Relaxed structures from a DFT study of these cases:
- N on Si's site with added H near the interface of HfO2/SiO2 on Si0.75Ge0.25(001) strained to Si
- N on Si's site near the interface of HfO2/SiO2 on Si0.75Ge0.25(001) strained to Si

They can include metastable forms and reference structures, such as a clean host or a free molecule. Learned potentials proposed many of the starting structures, and made any amorphous part.

A periodic cell (Ge22H4Hf33NO130Si99, net moment 1 μB), relaxed in r2SCAN:
289
Lattice="10.8885 0 0 0 10.8885 0 1.0626 -0.3853 38.1647" pbc="T T T"
O 2.861 2.743 0.095
O 8.33 8.111 0.144
Si 4.066 3.84 0.242
Si 9.493 9.249 0.219
Si 1.608 1.73 0.339
Si 2.014 7.037 0.303
Si 4.087 9.368 0.296
Si 7.219 6.96 0.416
Si 7.518 1.778 0.497
Si 9.157 3.548 0.499
Si 0.261 8.114 1.516
Ge 2.841 0.035 1.554
Si 5.696 2.742 1.627
Ge 5.603 8.159 1.647
Si 8.529 0.028 1.651
Ge 8.314 5.365 1.747
Si 3.082 5.485 1.653
Ge 0.081 2.732 1.778
Si 4.311 1.342 2.957
Ge 1.572 4.186 3.013
Si 9.824 6.76 2.976
Si 1.54 9.496 2.986
Ge 7.036 9.588 2.987
Si 4.351 6.782 3.126
Si 9.784 1.269 3.19
Si 6.938 4.059 3.153
Si 5.627 0.005 4.399
Ge 2.952 2.712 4.37
Ge 8.415 8.127 4.362
Si 2.93 8.175 4.392
Si 8.373 2.688 4.455
Si 5.663 5.437 4.524
Si 0.215 5.48 4.455
Si 0.28 10.82 4.482
Si 1.619 1.34 5.817
Si 6.983 1.348 5.767
Si 4.266 4.084 5.807
Si 9.769 4.065 5.822
Si 1.581 6.827 5.773
Si 7.058 6.784 5.833
Si 4.308 9.504 5.809
Si 9.757 9.493 5.776
Ge 8.367 -0.025 7.129
Si 2.994 0.026 7.191
Si 0.275 2.71 7.2
Ge 5.62 2.698 7.165
Si 8.416 5.435 7.198
Ge 2.913 5.458 7.192
Si 5.667 8.109 7.199
Ge 11.08 8.125 7.177
Si 9.763 1.337 8.503
Ge 1.591 9.539 8.541
Si 7.034 9.479 8.534
Si 4.313 1.363 8.626
Si 1.615 4.079 8.633
Ge 6.99 4.094 8.581
Si 4.324 6.736 8.624
Si 9.745 6.766 8.603
Si 5.716 -0.033 9.893
Si 11.052 -0.019 9.893
Ge 8.382 2.66 9.929
Si 8.377 8.152 9.935
Si 3.051 2.794 10.041
Si 11.099 5.42 9.975
Ge 2.973 8.158 9.974
Si 5.614 5.358 10.078
Si 1.537 1.401 11.111
Si 7.102 1.198 11.297
Si 9.662 4.098 11.288
Si 1.575 6.783 11.332
Si 6.965 6.832 11.272
Si 9.724 9.514 11.32
Si 4.375 9.578 11.285
Si 4.409 4.015 11.721
Ge 3.028 0.225 12.476
Ge 11.036 2.659 12.533
Ge 8.189 5.391 12.676
Ge 5.673 8.204 12.741
Si 11.116 8.174 12.666
Si 8.378 -0.085 12.788
Si 2.947 5.564 12.799
N 5.275 3.104 13.073
Si 1.653 9.687 13.824
Si 4.369 1.716 13.891
Ge 1.445 4.119 13.921
Si 9.732 1.333 14.049
Si 6.587 3.984 14.015
Si 9.639 6.861 13.999
Si 4.199 7.028 14.227
Ge 7.011 9.545 14.339
Si 2.638 2.595 15.2
Si 8.437 2.899 15.19
Si 10.676 5.181 15.173
Si 5.1 10.705 15.244
Si 0.549 0.238 15.269
Si 3.286 8.976 15.324
Si 5.743 5.756 15.433
O 9.444 4.146 15.601
Si 8.189 7.808 15.598
O 1.671 1.361 15.674
O 7.07 6.639 15.809
H 0.497 5.708 16.351
H 5.36 0.248 16.649
O 8.007 2.174 16.595
O 3.06 3.341 16.579
O 11.174 10.321 16.681
O 2.516 8.818 16.801
O 5.065 5.454 16.889
O 8.844 8.042 17.093
Si 1.255 9.427 17.65
Si 7.795 2.717 18.107
Si 2.562 3.399 18.115
O 6.414 3.564 18.051
O 1.028 3.977 18.198
O 9.996 5.915 18.195
Si 5.266 4.678 18.283
Si 9.767 7.511 18.33
O 11.206 8.256 18.27
O 9.19 3.459 18.539
O 2.647 1.915 18.729
O 3.78 4.244 18.808
Si 10.459 4.471 18.785
O 1.877 10.29 18.869
O 7.432 1.513 19.103
O 5.915 5.595 19.453
Si 2.026 0.79 19.692
O 9.013 7.793 19.769
O 11.426 1.336 20.07
O 6.646 10.092 20.136
Si 7.509 0.571 20.401
O 10.682 4.659 20.362
O 9.105 0.28 20.6
O 2.902 0.597 21.031
Si 6.369 5.198 20.96
Si 10.363 1.054 21.228
O 7.813 4.535 21.223
Si 9.187 8.009 21.371
Hf 5.986 8.813 21.463
O 5.269 4.164 21.594
O 6.372 6.67 21.667
O 7.048 1.237 21.793
O 3.24 5.768 21.821
O 10.357 8.964 21.751
Hf 9.693 4.47 21.992
O 4.138 8.24 22.043
O 9.998 2.425 22.089
O 9.302 6.588 22.21
O 7.845 8.585 22.201
O 2.835 3.154 22.328
O 1.538 7.706 22.311
Si 3.875 4.375 22.35
O 11.023 0.29 22.5
Si 3.003 7.194 22.529
O 5.383 10.286 22.73
Hf 3.131 1.044 22.944
O 11.28 4.826 23.3
Hf 0.682 9.243 23.287
O 2.574 9.965 23.445
Hf 7.571 6.648 23.485
Hf 6.564 0.862 23.686
O 4.885 1.965 23.741
O 1.575 1.82 23.893
O 3.828 4.611 24.008
O 6.46 5.018 23.974
Hf 10.42 1.545 24.128
O 8.847 4.874 24.104
O 8.392 1.984 24.171
O 3.337 7.215 24.204
O 5.872 7.623 24.2
Hf 1.833 3.836 24.328
Hf 4.429 9.202 24.282
O 11.453 7.832 24.82
Hf 10.421 6.036 24.892
O 8.723 7.457 24.942
O 10.629 10.602 24.896
O 6.213 10.155 25.043
Hf 5.031 5.93 25.141
O 3.706 0.339 25.22
Hf 7.489 3.613 25.171
O 10.987 3.083 25.418
O 1.371 5.485 25.624
O 6.564 1.678 25.702
Hf 4.529 2.2 25.882
O 2.704 3.016 26.054
O 5.576 4.017 26.085
Hf 2.148 7.32 26.168
O 3.709 8.775 26.186
O 6.694 6.271 26.482
O 3.751 6.026 26.666
O 8.596 9.768 26.68
O 9.779 5.995 26.767
Hf 6.811 -0.246 26.91
Hf 8.291 7.585 26.94
Hf 10.515 10.418 26.949
O 1.449 0.776 27.009
O 1.274 9.119 27.029
O 7.987 3.755 27.063
Hf 3.013 10.473 27.066
O 9.917 1.452 27.187
Hf 0.932 2.716 27.313
O 4.683 0.888 27.512
O 6.487 8.816 27.713
Hf 6.502 4.913 28.05
O 1.935 6.9 28.229
O 9.965 7.942 28.18
O 7.26 1.13 28.344
O 10.382 3.911 28.359
Hf 8.869 2.491 28.534
O 2.235 3.787 28.477
O 4.899 3.662 28.61
Hf 3.37 5.47 28.65
O 8.015 6.169 28.708
Hf 9.947 5.852 28.91
O 5.216 6.385 29.004
O 2.765 9.716 29.028
O 10.614 10.331 29.033
Hf 0.826 8.508 29.138
Hf 5.593 1.875 29.362
O 0.919 1.865 29.508
Hf 5.762 8.324 29.547
O 7.293 3.465 29.562
O 5.406 10.478 29.818
O 3.725 1.501 30.055
O 11.061 6.931 30.274
O 9.27 1.872 30.428
Hf 2.354 2.964 30.357
O 2.902 5.106 30.538
O 7.377 8.194 30.527
Hf 10.896 0.485 30.743
Hf 3.603 10.355 30.68
O 9.534 4.656 30.899
O 4.401 8.463 31.048
O 0.913 9.354 31.047
O 5.848 2.496 31.398
Hf 7.925 3.234 31.553
O 1.943 0.847 31.761
O 1.053 3.68 31.811
Si 10.573 4.493 32.117
Si 7.706 8.396 32.096
O 3.502 3.373 32.229
O 7.071 4.919 32.233
Hf 11.159 7.861 32.304
O 9.878 0.085 32.434
O 2.389 7.204 32.42
O 9.167 7.837 32.364
O 7.457 9.945 32.464
Hf 2.51 5.175 32.617
Si 4.83 2.592 32.675
O 7.804 1.697 32.789
O 11.23 5.805 32.782
O 6.497 7.582 32.916
O 3.208 9.827 32.859
O 4.258 1.107 33.042
Si 8.404 0.236 33.078
Si 2.745 0.466 33.149
O 4.722 5.934 33.097
Hf 4.05 7.941 33.121
O 9.757 3.572 33.217
Si 6.371 5.928 33.248
O 5.439 3.306 34.011
O 11.194 8.705 34.1
O 1.924 0.768 34.469
O 2.438 5.172 34.578
O 8.262 0.045 34.7
O 7.182 5.827 34.663
Si 9.978 3.416 34.879
O 3.414 7.586 34.978
O 11.507 2.87 35.219
O 8.79 2.484 35.419
O 9.634 4.894 35.422
O 9.258 7.45 35.406
O 3.489 2.526 35.492
Si 5.116 2.778 35.539
Si 10.758 8.116 35.53
Si 1.956 1.947 35.593
Si 8.486 6.041 35.621
Si 2.439 6.421 35.603
Si 7.807 1.216 35.716
O 6.195 1.544 35.667
O 11.82 6.949 35.885
O 5.455 3.763 36.798
O 10.822 9.183 36.786
O 1.864 1.252 37.055
O 2.85 5.842 37.071
O 7.875 5.96 37.124
O 8.131 0.745 37.218
H 10.717 3.603 37.347
H 5.806 9.555 37.255
O 4.037 7.885 37.982

A periodic cell (Ge22H4Hf33NO130Si99, charge +1), relaxed in r2SCAN:
289
Lattice="10.8885 0 0 0 10.8885 0 1.0626 -0.3853 38.1647" pbc="T T T"
O 2.858 2.752 0.118
Si 4.064 3.85 0.232
O 8.328 8.12 0.166
Si 9.491 9.258 0.207
Si 1.603 1.74 0.331
Si 2.011 7.043 0.29
Si 4.084 9.379 0.286
Si 7.216 6.966 0.407
Si 7.514 1.785 0.486
Si 9.153 3.558 0.491
Si 0.259 8.123 1.511
Ge 2.837 0.044 1.551
Si 8.528 0.038 1.645
Si 5.695 2.754 1.625
Si 3.081 5.495 1.649
Ge 5.599 8.167 1.641
Ge 8.311 5.372 1.747
Ge 0.075 2.742 1.777
Si 4.306 1.352 2.949
Ge 1.567 4.199 3.003
Si 9.823 6.769 2.966
Si 1.536 9.505 2.979
Ge 7.031 9.598 2.974
Si 4.346 6.794 3.12
Si 9.779 1.28 3.185
Si 6.934 4.071 3.152
Si 5.621 0.013 4.393
Ge 2.944 2.723 4.369
Ge 8.408 8.136 4.357
Si 2.923 8.185 4.389
Si 8.37 2.699 4.452
Si 0.211 5.492 4.452
Si 5.656 5.451 4.524
Si 0.276 10.832 4.478
Si 1.61 1.349 5.815
Si 6.977 1.357 5.755
Si 4.259 4.096 5.8
Si 9.765 4.077 5.815
Si 1.578 6.835 5.769
Si 7.055 6.797 5.833
Si 4.301 9.513 5.802
Si 9.757 9.497 5.764
Ge 8.358 -0.018 7.123
Si 2.986 0.034 7.188
Si 0.267 2.727 7.201
Ge 5.616 2.703 7.158
Si 8.414 5.445 7.196
Ge 2.908 5.466 7.193
Si 5.655 8.123 7.202
Ge 11.073 8.134 7.18
Si 9.768 1.323 8.488
Ge 1.595 9.539 8.538
Si 7.048 9.477 8.531
Si 4.309 1.372 8.615
Si 1.616 4.083 8.634
Ge 6.986 4.098 8.567
Si 4.326 6.734 8.624
Si 9.745 6.767 8.603
Si 5.693 -0.039 9.898
Si 11.053 -0.013 9.897
Ge 8.387 2.679 9.937
Si 8.373 8.149 9.941
Si 3.046 2.79 10.037
Si 11.101 5.425 9.975
Ge 2.97 8.155 9.977
Si 5.622 5.361 10.078
Si 1.539 1.4 11.116
Si 7.202 1.107 11.22
Si 9.674 4.106 11.301
Si 1.564 6.794 11.335
Si 6.965 6.83 11.281
Si 9.711 9.528 11.309
Si 4.37 9.565 11.3
Si 4.41 4.006 11.714
Ge 3.022 0.218 12.482
Ge 11.045 2.66 12.541
Ge 8.19 5.391 12.684
Si 11.101 8.186 12.678
Si 8.374 -0.085 12.845
Si 2.94 5.566 12.799
Ge 5.671 8.194 12.752
N 5.302 3.069 13.036
Si 1.657 9.676 13.832
Si 4.374 1.705 13.888
Ge 1.455 4.115 13.931
Si 6.598 3.963 14.008
Si 9.64 6.856 14.006
Si 9.757 1.335 14.065
Si 4.2 7.011 14.235
Ge 6.999 9.522 14.363
Si 2.65 2.59 15.21
Si 8.446 2.887 15.206
Si 10.684 5.178 15.184
Si 0.564 0.225 15.284
Si 3.285 8.959 15.338
Si 5.098 10.698 15.256
Si 5.745 5.733 15.44
O 9.444 4.146 15.591
Si 8.195 7.788 15.615
O 1.69 1.348 15.664
O 7.075 6.618 15.795
H 0.503 5.711 16.357
O 8.013 2.161 16.598
O 3.066 3.337 16.582
H 5.357 0.251 16.657
O 11.18 10.313 16.688
O 2.513 8.807 16.803
O 5.061 5.444 16.888
O 8.846 8.029 17.099
Si 1.256 9.418 17.669
O 6.419 3.562 18.026
Si 7.795 2.711 18.117
Si 2.562 3.39 18.125
O 1.029 3.971 18.19
O 9.998 5.904 18.187
Si 5.271 4.67 18.29
Si 9.768 7.497 18.345
O 11.206 8.244 18.268
O 9.195 3.45 18.531
O 2.646 1.902 18.721
O 3.784 4.235 18.808
Si 10.462 4.463 18.794
O 1.884 10.283 18.873
O 7.418 1.511 19.105
O 5.924 5.586 19.449
Si 2.031 0.785 19.703
O 9.011 7.783 19.771
O 11.429 1.329 20.069
O 6.646 10.086 20.134
Si 7.507 0.564 20.406
O 10.687 4.654 20.364
O 9.107 0.282 20.584
O 2.911 0.594 21.034
Si 6.375 5.197 20.964
Si 10.361 1.051 21.228
O 7.819 4.53 21.212
Si 9.188 8.008 21.377
Hf 5.986 8.814 21.473
O 5.272 4.164 21.591
O 6.38 6.671 21.661
O 10.365 8.961 21.736
O 7.053 1.23 21.797
O 3.242 5.764 21.818
Hf 9.694 4.466 22.001
O 4.137 8.237 22.03
O 9.997 2.423 22.083
O 9.303 6.586 22.21
O 7.85 8.588 22.204
O 2.841 3.149 22.326
O 1.539 7.702 22.308
Si 3.878 4.373 22.352
O 11.015 0.286 22.499
Si 3.004 7.192 22.526
O 5.378 10.289 22.734
Hf 3.137 1.042 22.953
O 11.282 4.825 23.298
Hf 0.683 9.239 23.284
O 2.573 9.962 23.443
Hf 7.573 6.651 23.49
Hf 6.566 0.861 23.693
O 4.89 1.967 23.745
O 1.574 1.818 23.89
O 3.829 4.61 24.007
O 6.462 5.02 23.971
Hf 10.42 1.541 24.13
O 8.849 4.872 24.1
O 8.392 1.985 24.17
O 3.339 7.217 24.201
O 5.872 7.627 24.193
Hf 1.834 3.834 24.328
Hf 4.426 9.203 24.286
O 11.454 7.829 24.817
Hf 10.422 6.034 24.894
O 8.726 7.456 24.942
O 10.63 10.6 24.895
O 6.211 10.155 25.046
Hf 5.031 5.931 25.14
O 3.704 0.341 25.214
Hf 7.489 3.613 25.172
O 10.987 3.084 25.416
O 1.373 5.483 25.623
O 6.567 1.677 25.706
Hf 4.531 2.203 25.885
O 2.704 3.014 26.053
O 5.577 4.018 26.083
Hf 2.148 7.319 26.167
O 3.708 8.775 26.187
O 6.694 6.271 26.478
O 3.752 6.027 26.665
O 8.595 9.767 26.679
O 9.78 5.992 26.767
Hf 6.81 -0.249 26.913
Hf 8.291 7.586 26.941
Hf 10.514 10.418 26.949
O 1.447 0.777 27.01
O 1.272 9.118 27.028
O 7.986 3.754 27.063
Hf 3.011 10.474 27.064
O 9.916 1.452 27.184
Hf 0.93 2.716 27.312
O 4.681 0.886 27.512
O 6.49 8.811 27.714
Hf 6.501 4.914 28.048
O 1.931 6.897 28.228
O 9.965 7.94 28.18
O 7.259 1.128 28.347
O 10.38 3.91 28.362
Hf 8.867 2.491 28.533
O 2.235 3.785 28.477
O 4.898 3.658 28.605
Hf 3.368 5.469 28.647
O 8.014 6.168 28.707
Hf 9.946 5.852 28.908
O 5.215 6.382 29.004
O 2.762 9.713 29.024
O 10.612 10.33 29.033
Hf 0.825 8.508 29.135
Hf 5.591 1.874 29.359
O 0.917 1.864 29.51
Hf 5.763 8.321 29.546
O 7.29 3.464 29.561
O 5.401 10.472 29.814
O 3.725 1.498 30.059
O 11.057 6.934 30.277
O 9.266 1.871 30.43
Hf 2.353 2.962 30.356
O 2.9 5.107 30.538
O 7.378 8.195 30.529
Hf 10.893 0.485 30.741
Hf 3.6 10.351 30.675
O 9.53 4.655 30.902
O 0.916 9.355 31.046
O 4.4 8.459 31.05
O 5.849 2.492 31.399
Hf 7.923 3.233 31.548
O 1.943 0.849 31.765
O 1.053 3.682 31.812
Si 10.573 4.494 32.116
Si 7.704 8.4 32.097
O 3.501 3.375 32.23
O 7.072 4.918 32.237
Hf 11.156 7.86 32.294
O 9.878 0.085 32.437
O 2.387 7.205 32.422
O 9.165 7.842 32.373
O 7.453 9.949 32.467
Hf 2.509 5.177 32.609
Si 4.829 2.592 32.672
O 7.806 1.703 32.8
O 11.227 5.806 32.784
O 6.496 7.584 32.917
O 3.21 9.829 32.863
Si 8.404 0.239 33.076
Si 2.746 0.467 33.148
O 4.257 1.113 33.057
O 4.72 5.934 33.099
Hf 4.05 7.943 33.113
O 9.76 3.573 33.222
Si 6.369 5.931 33.244
O 5.436 3.31 34.011
O 11.2 8.702 34.099
O 1.925 0.771 34.472
O 2.432 5.171 34.579
O 8.263 0.047 34.703
O 7.179 5.829 34.664
Si 9.978 3.419 34.876
O 3.415 7.589 34.982
O 11.505 2.874 35.232
O 8.794 2.488 35.434
O 9.634 4.895 35.43
O 9.259 7.453 35.418
O 3.488 2.531 35.509
Si 5.115 2.782 35.532
Si 10.762 8.115 35.523
Si 1.954 1.952 35.588
Si 8.486 6.043 35.612
Si 2.439 6.424 35.593
Si 7.806 1.221 35.709
O 6.194 1.552 35.676
O 11.823 6.956 35.903
O 5.451 3.769 36.798
O 10.817 9.189 36.783
O 1.86 1.259 37.057
O 2.853 5.843 37.068
O 7.875 5.963 37.123
O 8.123 0.746 37.219
H 5.803 9.569 37.249
H 10.722 3.631 37.35
O 4.031 7.896 37.989

A periodic cell (Ge22H4Hf33NO130Si99, net moment 1 μB), relaxed in r2SCAN:
289
Lattice="10.8885 0 0 0 10.8885 0 1.0626 -0.3853 38.1647" pbc="T T T"
O 2.806 2.805 0.087
O 8.276 8.172 0.131
Si 4.018 3.896 0.229
Si 9.448 9.301 0.204
Si 1.564 1.781 0.335
Si 1.967 7.089 0.304
Si 4.034 9.426 0.294
Si 7.175 7.012 0.404
Si 7.469 1.834 0.503
Si 9.107 3.605 0.499
Si 0.21 8.17 1.512
Ge 2.794 0.095 1.558
Si 8.485 0.081 1.646
Si 5.639 2.814 1.623
Si 3.039 5.54 1.65
Ge 5.556 8.212 1.635
Ge 8.268 5.426 1.745
Ge 10.923 2.786 1.771
Si 4.251 1.421 2.957
Ge 1.52 4.246 3.007
Si 9.767 6.828 2.976
Si 1.482 9.562 2.983
Ge 6.983 9.647 2.98
Si 4.301 6.845 3.122
Si 9.732 1.33 3.187
Si 6.874 4.137 3.15
Si 5.58 0.088 4.38
Si 8.301 2.748 4.434
Ge 2.881 2.773 4.385
Si 0.159 5.541 4.442
Si 2.878 8.243 4.379
Ge 8.362 8.196 4.369
Si 0.221 -0.007 4.49
Si 5.613 5.523 4.539
Si 1.529 1.409 5.846
Si 6.944 1.4 5.774
Si 4.225 4.139 5.798
Si 9.678 4.135 5.785
Si 1.527 6.891 5.752
Si 4.246 9.61 5.774
Si 9.701 9.558 5.794
Si 6.996 6.888 5.865
Ge 8.32 0.037 7.172
Si 2.937 0.091 7.194
Ge 5.579 2.75 7.163
Si 10.997 2.764 7.193
Ge 2.864 5.52 7.155
Si 8.361 5.501 7.194
Ge 11.034 8.181 7.175
Si 5.623 8.298 7.196
Si 1.475 4.147 8.519
Si 4.264 6.897 8.508
Ge 1.523 9.611 8.545
Si 4.274 1.413 8.626
Si 9.636 1.408 8.615
Ge 6.958 4.139 8.577
Si 9.679 6.84 8.601
Si 6.97 9.634 8.65
Si 11.008 0.039 9.937
Si 2.88 2.839 9.863
Si 11.048 5.475 9.937
Si 5.58 5.551 9.891
Ge 2.92 8.215 9.949
Si 8.324 8.21 9.965
Si 5.674 0.155 10.083
Ge 8.21 2.7 10.098
Si 1.57 1.411 11.142
Si 4.163 4.275 11.207
Si 9.684 4.112 11.27
Si 1.52 6.832 11.297
Si 6.956 6.815 11.287
Si 4.358 9.566 11.285
Si 9.668 9.568 11.359
Si 6.878 1.445 11.792
Ge 3.066 0.197 12.519
Ge 11.054 2.666 12.532
Ge 8.217 5.339 12.671
Si 2.921 5.577 12.697
Ge 5.67 8.184 12.743
Si 11.073 8.19 12.662
Si 8.359 -0.058 12.897
N 6.016 2.319 13.161
Si 1.715 9.587 13.824
Ge 1.57 4.058 13.881
Si 4.626 1.457 13.967
Si 6.845 3.721 14.036
Si 9.707 6.765 14.001
Si 9.857 1.295 14.091
Si 4.238 6.891 14.178
Ge 7.036 9.429 14.397
Si 2.849 2.552 15.128
Si 10.877 5.165 15.202
Si 0.706 0.197 15.25
Si 8.692 2.883 15.304
Si 5.777 5.544 15.345
Si 3.302 8.782 15.345
Si 5.092 10.451 15.379
O 1.911 1.273 15.543
Si 8.209 7.64 15.577
O 7.133 6.407 15.683
O 9.726 4.095 15.751
H 0.712 5.802 16.32
O 3.131 3.291 16.545
O 8.204 2.116 16.667
O 11.303 10.364 16.701
H 5.315 -0.022 16.796
O 5.118 5.328 16.829
O 2.497 8.662 16.806
O 8.797 7.89 17.098
Si 1.292 9.371 17.657
O 6.531 3.53 18.019
Si 2.635 3.318 18.084
Si 7.899 2.673 18.154
O 1.112 3.922 18.204
Si 5.342 4.6 18.249
O 10.088 5.857 18.186
Si 9.772 7.438 18.325
O 11.164 8.259 18.251
O 9.277 3.41 18.638
O 2.691 1.821 18.671
O 3.869 4.134 18.786
Si 10.554 4.428 18.807
O 1.953 10.193 18.888
O 7.459 1.486 19.134
O 5.956 5.542 19.42
Si 2.083 0.72 19.673
O 9.027 7.712 19.77
O 0.592 1.269 20.046
O 6.684 10.049 20.136
Si 7.553 0.521 20.412
O 10.778 4.656 20.381
O 9.152 0.234 20.583
Si 6.399 5.165 20.937
O 2.958 0.568 21.019
Si 10.41 1.013 21.205
O 7.848 4.511 21.207
Si 9.213 7.965 21.366
Hf 6.011 8.779 21.465
O 5.299 4.138 21.582
O 6.394 6.637 21.642
O 10.379 8.93 21.734
O 7.104 1.18 21.808
O 3.266 5.738 21.812
Hf 9.731 4.438 21.975
O 4.157 8.212 22.027
O 10.036 2.389 22.056
O 9.337 6.552 22.216
O 7.873 8.543 22.196
O 2.865 3.124 22.316
Si 3.904 4.345 22.34
O 1.56 7.674 22.301
O 11.064 0.259 22.485
Si 3.025 7.165 22.519
O 5.406 10.256 22.73
Hf 3.157 1.018 22.935
O 11.299 4.793 23.296
Hf 0.704 9.213 23.273
O 2.596 9.937 23.435
Hf 7.592 6.613 23.472
Hf 6.589 0.829 23.692
O 4.912 1.937 23.732
O 1.6 1.799 23.883
O 3.851 4.58 23.999
O 6.478 4.991 23.971
Hf 10.444 1.521 24.107
O 8.868 4.843 24.096
O 8.417 1.963 24.165
O 3.356 7.189 24.195
O 5.889 7.597 24.178
Hf 1.855 3.811 24.324
Hf 4.446 9.175 24.276
O 11.468 7.809 24.81
Hf 10.435 6.013 24.883
O 8.732 7.43 24.931
O 10.642 10.584 24.885
O 6.222 10.129 25.05
Hf 5.046 5.908 25.134
O 3.718 0.322 25.209
Hf 7.51 3.589 25.165
O 11.005 3.054 25.409
O 1.384 5.462 25.617
O 6.585 1.655 25.699
Hf 4.545 2.183 25.87
O 2.721 2.996 26.052
O 5.593 3.996 26.082
Hf 2.16 7.3 26.163
O 3.717 8.756 26.178
O 6.699 6.263 26.476
O 3.764 6.007 26.659
O 8.605 9.753 26.671
O 9.791 5.981 26.757
Hf 6.823 -0.258 26.913
Hf 8.301 7.57 26.93
Hf 10.524 10.406 26.942
O 1.457 0.761 27.003
O 1.283 9.105 27.019
O 7.998 3.745 27.059
Hf 3.022 10.459 27.053
O 9.924 1.438 27.189
Hf 0.939 2.701 27.309
O 4.69 0.879 27.505
O 6.494 8.806 27.714
Hf 6.509 4.904 28.043
O 1.943 6.888 28.222
O 9.976 7.931 28.167
O 7.264 1.121 28.347
O 10.39 3.901 28.354
Hf 8.876 2.483 28.532
O 2.24 3.775 28.473
O 4.903 3.66 28.607
Hf 3.38 5.456 28.647
O 8.025 6.161 28.697
Hf 9.956 5.843 28.903
O 5.223 6.378 29.003
O 2.771 9.707 29.019
O 10.618 10.32 29.026
Hf 0.834 8.5 29.131
Hf 5.593 1.869 29.359
O 0.916 1.855 29.503
Hf 5.759 8.32 29.544
O 7.296 3.458 29.556
O 5.403 10.478 29.817
O 3.722 1.5 30.05
O 11.064 6.929 30.268
O 9.271 1.869 30.428
Hf 2.346 2.959 30.357
O 2.895 5.104 30.533
O 7.375 8.201 30.523
Hf 10.891 0.478 30.74
Hf 3.598 10.355 30.674
O 9.531 4.658 30.887
O 4.396 8.463 31.045
O 0.915 9.353 31.04
O 5.842 2.499 31.394
Hf 7.92 3.237 31.548
O 1.938 0.851 31.756
O 1.044 3.681 31.81
Si 10.566 4.498 32.109
Si 7.702 8.397 32.094
O 3.491 3.374 32.225
O 7.061 4.921 32.224
Hf 11.154 7.864 32.298
O 9.872 0.086 32.435
O 2.382 7.207 32.415
O 9.162 7.832 32.356
O 7.455 9.943 32.475
Hf 2.503 5.178 32.615
Si 4.822 2.597 32.669
O 7.797 1.699 32.782
O 11.224 5.808 32.776
O 6.488 7.583 32.905
O 3.201 9.833 32.856
O 4.251 1.113 33.042
Si 8.399 0.241 33.082
Si 2.738 0.472 33.146
O 4.709 5.937 33.091
Hf 4.042 7.947 33.115
O 9.738 3.587 33.209
Si 6.36 5.93 33.239
O 5.424 3.321 34.003
O 11.179 8.722 34.087
O 1.909 0.781 34.461
O 2.424 5.191 34.579
O 8.247 0.066 34.708
O 7.167 5.833 34.654
Si 9.957 3.437 34.872
O 3.401 7.603 34.972
O 11.485 2.887 35.207
O 8.765 2.51 35.411
O 9.618 4.916 35.414
O 9.238 7.471 35.393
O 3.466 2.544 35.479
Si 5.092 2.802 35.531
Si 10.737 8.141 35.519
Si 1.933 1.964 35.582
Si 8.468 6.062 35.613
Si 2.42 6.444 35.599
Si 7.783 1.243 35.714
O 6.17 1.569 35.664
O 11.801 6.977 35.877
O 5.42 3.798 36.784
O 10.792 9.215 36.77
O 1.831 1.28 37.047
O 2.823 5.88 37.075
O 7.851 5.992 37.114
O 8.097 0.789 37.224
H 10.663 3.653 37.343
H 5.745 9.617 37.252
O 3.978 7.946 37.982
